Relaxed structures from a DFT study of the reaction O-Zr(C5H5)(NMe2)2* + H2O → O-Zr(C5H5)(NMe2)(OH)* + HNMe2 (co-reactant's ligand exchange; following O-H* + ZrCp(NMe2)3 → O-Zr(C5H5)(NMe2)2* + HNMe2; the grafted Zr is bonded to two O of the surface) on hydroxylated monoclinic ZrO2(-111), with 4.5 bridging OH per nm²

They can include metastable forms and reference structures, such as a clean host or a free molecule. Learned potentials proposed many of the starting structures, and made any amorphous part.

A slab (C7H23NO79Zr37), relaxed in r2SCAN+rVV10 with the first 45 atoms held:
147
Lattice="11.9703 0 0 -4.9808 11.1149 0 0 0 30" pbc="T T F"
H 0.136 2.003 6.001
H 6.455 5.707 6.001
H 0.808 9.414 6
H 7.439 2.71 6.131
H 1.79 6.416 6.131
H -3.862 10.115 6.135
O -0.314 2.757 6.399
O 6.005 6.461 6.4
O 0.357 10.167 6.4
O 7.946 3.331 6.665
O 2.297 7.037 6.664
O -3.355 10.739 6.665
O 10.665 0.424 7.316
O 5.014 4.129 7.315
O -0.636 7.834 7.316
O 4.15 0.677 7.63
O 8.146 0.699 7.563
Zr 9.684 2.355 7.648
O -1.501 4.382 7.631
O 2.496 4.404 7.561
Zr 4.033 6.059 7.648
O -3.154 8.109 7.562
O 4.819 8.087 7.63
Zr -1.617 9.764 7.648
Zr 3.741 2.632 8.046
Zr -1.91 6.337 8.046
Zr 4.411 10.042 8.046
Zr 6.226 0.108 8.101
Zr 0.575 3.813 8.1
Zr 6.894 7.518 8.101
O 1.75 2.014 8.175
O 8.07 5.719 8.178
O 2.42 9.424 8.178
Zr 0.501 0.4 8.405
Zr 6.821 4.106 8.405
Zr 1.17 7.811 8.405
O 5.89 2.14 8.743
O 0.24 5.845 8.743
O 6.559 9.55 8.743
O -0.659 2.231 9.026
O 5.661 5.936 9.027
O 0.01 9.641 9.027
O 8.57 3.07 9.241
O 2.919 6.775 9.241
O -2.731 10.48 9.24
O 3.792 3.013 9.978
O -1.86 6.696 9.994
O 4.469 10.433 9.989
O 6.687 0.181 10.313
O 1.022 3.907 10.31
O 7.356 7.588 10.332
O 0.242 0.317 10.545
O 6.57 4.023 10.542
O 0.916 7.729 10.545
Zr 5.566 2.026 10.84
Zr -0.093 5.735 10.842
Zr 6.218 9.45 10.87
O 4.252 0.468 11.035
O 4.918 7.872 11.017
O -1.407 4.167 11.067
Zr -0.272 2.337 11.169
Zr 6.04 6.036 11.164
Zr 0.394 9.749 11.167
Zr -2.68 10.962 11.246
Zr 8.617 3.528 11.288
Zr 2.971 7.27 11.255
O 9.757 1.727 11.449
O 4.081 5.45 11.392
O -1.568 9.13 11.394
Zr 8.448 0.149 11.598
Zr 2.776 3.881 11.565
Zr -2.877 7.564 11.589
O 1.792 1.881 11.855
O 8.106 5.539 11.926
O 2.459 9.297 11.9
O 7.298 1.98 12.078
O 1.643 5.706 12.112
O -3.991 9.403 12.102
O 4.557 2.974 12.4
O -1.088 6.618 12.444
O 5.213 10.281 12.462
O -0.211 2.821 13.205
O 6.081 6.48 13.197
O 0.42 10.145 13.189
O 3.32 7.356 13.388
O -2.3 11.071 13.38
O 8.928 3.593 13.543
O 8.169 0.075 13.724
O 2.441 3.752 13.67
O -3.221 7.455 13.687
Zr 1.538 1.763 13.994
Zr 7.814 5.459 14.049
Zr 2.178 9.198 14.031
O 0.244 0.182 14.16
Zr 2.144 5.799 14.317
Zr -3.56 9.493 14.298
Zr 7.642 2.013 14.393
Zr 4.552 3.247 14.353
Zr -1.054 6.996 14.376
O 0.949 7.598 14.351
O 5.662 1.42 14.464
O 6.579 3.855 14.513
Zr 5.283 10.684 14.482
Zr -1.234 3.64 14.802
O 4.172 5.231 14.773
Zr 4.956 7.244 14.775
O -1.486 8.925 14.816
O 6.501 8.896 14.827
Zr -0.705 10.959 14.764
O 0.207 5.211 14.869
O 9.81 1.669 15.106
O -2.322 5.475 15.069
O 3.989 9.138 15.089
O 3.288 1.785 15.155
O 0.492 2.54 15.721
O 6.706 6.334 15.775
O 1.098 10.124 15.75
O 3.031 6.836 16.049
O -2.738 10.556 16.005
H 1.606 10.864 16.128
H 7.215 7.025 16.212
H 1.056 3.092 16.269
H 1.757 0.185 16.382
O 7.593 1.577 16.391
H 2.575 7.599 16.423
O 5.586 10.964 16.666
H 8.123 4.267 17.031
Zr 9.344 1.466 17.225
N 10.123 3.546 17.2
H 5.718 10.173 17.19
H 9.318 5.505 17.403
C 9.039 4.464 17.592
H -0.114 4.734 17.572
C -0.663 3.884 18.002
H 0.021 3.036 18.079
H 8.81 4.364 18.66
H 1.93 11.093 18.694
H 4.269 9.828 18.918
C 7.834 0.414 19.046
H -0.948 4.17 19.02
C 4.095 10.871 19.143
C 8.023 1.76 19.422
H 7.263 2.526 19.42
C 10.04 0.693 19.59
H 11.088 0.497 19.765
C 9.382 1.928 19.769
H 9.837 2.838 20.127

A slab (C7H23NO79Zr37), relaxed in r2SCAN+rVV10 with the first 45 atoms held:
147
Lattice="11.9703 0 0 -4.9808 11.1149 0 0 0 30" pbc="T T F"
H 0.136 2.003 6.001
H 6.455 5.707 6.001
H 0.808 9.414 6
H 7.439 2.71 6.131
H 1.79 6.416 6.131
H -3.862 10.115 6.135
O -0.314 2.757 6.399
O 6.005 6.461 6.4
O 0.357 10.167 6.4
O 7.946 3.331 6.665
O 2.297 7.037 6.664
O -3.355 10.739 6.665
O 10.665 0.424 7.316
O 5.014 4.129 7.315
O -0.636 7.834 7.316
O 4.15 0.677 7.63
O 8.146 0.699 7.563
Zr 9.684 2.355 7.648
O -1.501 4.382 7.631
O 2.496 4.404 7.561
Zr 4.033 6.059 7.648
O -3.154 8.109 7.562
O 4.819 8.087 7.63
Zr -1.617 9.764 7.648
Zr 3.741 2.632 8.046
Zr -1.91 6.337 8.046
Zr 4.411 10.042 8.046
Zr 6.226 0.108 8.101
Zr 0.575 3.813 8.1
Zr 6.894 7.518 8.101
O 1.75 2.014 8.175
O 8.07 5.719 8.178
O 2.42 9.424 8.178
Zr 0.501 0.4 8.405
Zr 6.821 4.106 8.405
Zr 1.17 7.811 8.405
O 5.89 2.14 8.743
O 0.24 5.845 8.743
O 6.559 9.55 8.743
O -0.659 2.231 9.026
O 5.661 5.936 9.027
O 0.01 9.641 9.027
O 8.57 3.07 9.241
O 2.919 6.775 9.241
O -2.731 10.48 9.24
O 3.791 3.008 9.976
O -1.866 6.69 9.995
O 4.471 10.425 9.996
O 6.688 0.182 10.315
O 1.019 3.902 10.306
O 7.356 7.593 10.341
O 0.243 0.313 10.545
O 6.571 4.023 10.539
O 0.912 7.726 10.543
Zr 5.567 2.024 10.838
Zr -0.096 5.735 10.841
Zr 6.212 9.456 10.89
O 4.251 0.468 11.044
O 4.918 7.875 11.031
O -1.403 4.164 11.084
Zr -0.27 2.33 11.161
Zr 6.041 6.036 11.167
Zr 0.395 9.746 11.159
Zr -2.679 10.956 11.249
Zr 8.617 3.531 11.284
Zr 2.969 7.265 11.253
O 9.752 1.73 11.432
O 4.081 5.449 11.386
O -1.574 9.127 11.384
Zr 8.459 0.148 11.608
Zr 2.775 3.879 11.559
Zr -2.881 7.563 11.596
O 1.793 1.876 11.856
O 8.1 5.534 11.934
O 2.464 9.29 11.892
O 7.3 1.986 12.081
O 1.639 5.7 12.104
O -3.996 9.407 12.132
O 4.566 2.99 12.389
O -1.098 6.611 12.445
O 5.236 10.316 12.491
O -0.224 2.755 13.202
O 6.085 6.486 13.198
O 0.411 10.122 13.174
O 3.311 7.33 13.384
O -2.331 11.068 13.387
O 8.922 3.593 13.548
O 8.156 0.072 13.718
O 2.441 3.746 13.659
O -3.237 7.439 13.692
Zr 1.536 1.757 14.002
Zr 2.157 9.184 14.015
Zr 7.818 5.468 14.069
O 0.256 0.172 14.344
Zr 4.548 3.24 14.342
Zr 2.148 5.791 14.317
Zr -3.558 9.482 14.325
O 5.653 1.414 14.41
Zr 7.629 2 14.373
Zr -1.065 6.981 14.378
O 0.944 7.583 14.371
O 6.581 3.845 14.574
Zr 5.257 10.677 14.554
Zr -1.228 3.64 14.77
O 0.192 5.197 14.817
O 4.172 5.215 14.789
Zr 4.962 7.256 14.768
O -1.486 8.909 14.764
O 6.482 8.879 14.815
Zr -0.701 10.949 14.757
O 3.962 9.131 15.039
O 9.809 1.633 15.147
O -2.337 5.478 15.116
O 3.293 1.787 15.154
O 0.52 2.593 15.709
O 1.094 10.121 15.735
O 6.647 6.294 15.794
O 3.031 6.826 16.049
O -2.568 10.551 16.018
H 1.601 10.865 16.114
H 6.342 5.495 16.24
H 1.007 3.153 16.318
H 2.008 0.222 16.399
O 7.514 1.496 16.358
H 2.561 7.581 16.421
O 10.141 3.483 16.869
H 0.034 0.832 17.024
N 5.262 10.774 17.028
H 7.297 10.202 17.168
Zr 9.219 1.604 17.25
H 9.88 4.309 17.283
H 5.348 8.686 17.349
H 3.728 9.395 17.47
C 6.639 11.023 17.472
C 4.781 9.565 17.69
H 6.713 11.101 18.565
H 6.48 2.138 18.824
H 4.911 9.622 18.778
H 8.31 4.062 19.122
C 7.497 1.996 19.154
C 8.473 3.004 19.276
C 8.11 0.757 19.424
H 2.649 10.906 19.392
C 9.694 2.39 19.662
C 9.464 1.006 19.76
H 10.633 2.895 19.836
H 10.191 0.266 20.052

A slab (C7H23NO79Zr37), relaxed in r2SCAN+rVV10 with the first 45 atoms held:
147
Lattice="11.9703 0 0 -4.9808 11.1149 0 0 0 30" pbc="T T F"
H 0.136 2.003 6.001
H 6.455 5.707 6.001
H 0.808 9.414 6
H 7.439 2.71 6.131
H 1.79 6.416 6.131
H -3.862 10.115 6.135
O -0.314 2.757 6.399
O 6.005 6.461 6.4
O 0.357 10.167 6.4
O 7.946 3.331 6.665
O 2.297 7.037 6.664
O -3.355 10.739 6.665
O 10.665 0.424 7.316
O 5.014 4.129 7.315
O -0.636 7.834 7.316
O 4.15 0.677 7.63
O 8.146 0.699 7.563
Zr 9.684 2.355 7.648
O -1.501 4.382 7.631
O 2.496 4.404 7.561
Zr 4.033 6.059 7.648
O -3.154 8.109 7.562
O 4.819 8.087 7.63
Zr -1.617 9.764 7.648
Zr 3.741 2.632 8.046
Zr -1.91 6.337 8.046
Zr 4.411 10.042 8.046
Zr 6.226 0.108 8.101
Zr 0.575 3.813 8.1
Zr 6.894 7.518 8.101
O 1.75 2.014 8.175
O 8.07 5.719 8.178
O 2.42 9.424 8.178
Zr 0.501 0.4 8.405
Zr 6.821 4.106 8.405
Zr 1.17 7.811 8.405
O 5.89 2.14 8.743
O 0.24 5.845 8.743
O 6.559 9.55 8.743
O -0.659 2.231 9.026
O 5.661 5.936 9.027
O 0.01 9.641 9.027
O 8.57 3.07 9.241
O 2.919 6.775 9.241
O -2.731 10.48 9.24
O 3.792 3.009 9.975
O -1.866 6.692 9.994
O 4.472 10.424 9.998
O 6.689 0.183 10.316
O 1.019 3.902 10.305
O 7.355 7.594 10.342
O 0.244 0.314 10.545
O 6.57 4.022 10.54
O 0.912 7.727 10.544
Zr 5.567 2.025 10.839
Zr -0.096 5.734 10.84
Zr 6.212 9.456 10.89
O 4.252 0.468 11.038
O 4.919 7.874 11.031
O -1.403 4.164 11.079
Zr -0.27 2.331 11.162
Zr 6.041 6.036 11.169
Zr 0.395 9.747 11.16
Zr -2.678 10.96 11.247
Zr 8.618 3.531 11.284
Zr 2.97 7.266 11.253
O 9.754 1.729 11.434
O 4.082 5.448 11.387
O -1.574 9.128 11.388
Zr 8.461 0.146 11.61
Zr 2.775 3.879 11.558
Zr -2.881 7.564 11.595
O 1.793 1.879 11.854
O 8.1 5.534 11.934
O 2.465 9.291 11.891
O 7.304 1.984 12.08
O 1.638 5.7 12.101
O -3.995 9.411 12.129
O 4.557 2.981 12.39
O -1.102 6.608 12.443
O 5.239 10.309 12.498
O -0.22 2.764 13.201
O 6.077 6.482 13.205
O 0.415 10.127 13.175
O 3.307 7.332 13.381
O -2.322 11.076 13.384
O 8.939 3.591 13.548
O 8.158 0.07 13.722
O 2.44 3.751 13.659
O -3.236 7.447 13.691
Zr 1.541 1.765 14.001
Zr 2.163 9.183 14.014
Zr 7.812 5.457 14.068
O 0.256 0.181 14.326
Zr 4.55 3.248 14.344
Zr 2.14 5.795 14.31
Zr -3.55 9.495 14.312
O 5.654 1.418 14.414
Zr 7.63 2.002 14.364
Zr -1.07 6.985 14.375
O 0.939 7.588 14.361
O 6.576 3.848 14.502
Zr 5.265 10.678 14.561
Zr -1.228 3.643 14.771
O 0.184 5.204 14.814
O 4.169 5.227 14.775
Zr 4.955 7.234 14.78
O -1.486 8.914 14.771
Zr -0.696 10.956 14.758
O 6.509 8.896 14.876
O 3.978 9.117 15.032
O 9.813 1.631 15.149
O -2.346 5.49 15.128
O 3.295 1.792 15.156
O 0.521 2.594 15.709
O 1.101 10.122 15.734
O 6.696 6.319 15.786
O 3.014 6.824 16.045
O -2.574 10.559 16.016
H 1.606 10.868 16.111
H 7.193 7.021 16.219
O 7.511 1.507 16.35
H 1.008 3.151 16.322
H 2.004 0.233 16.393
H 2.542 7.578 16.417
O 10.141 3.489 16.869
H 0.016 0.848 17.037
N 5.25 10.781 17.036
Zr 9.21 1.615 17.249
H 7.29 10.222 17.167
H 9.855 4.316 17.264
H 5.329 8.693 17.364
H 3.713 9.406 17.478
C 6.625 11.034 17.48
C 4.765 9.578 17.701
H 6.701 11.106 18.574
H 6.455 2.105 18.803
H 4.893 9.637 18.789
C 7.472 1.986 19.141
H 8.243 4.065 19.085
C 8.427 3.013 19.257
C 8.107 0.762 19.427
H 2.665 10.901 19.403
C 9.658 2.428 19.657
C 9.456 1.041 19.766
H 10.586 2.953 19.831
H 10.195 0.317 20.07
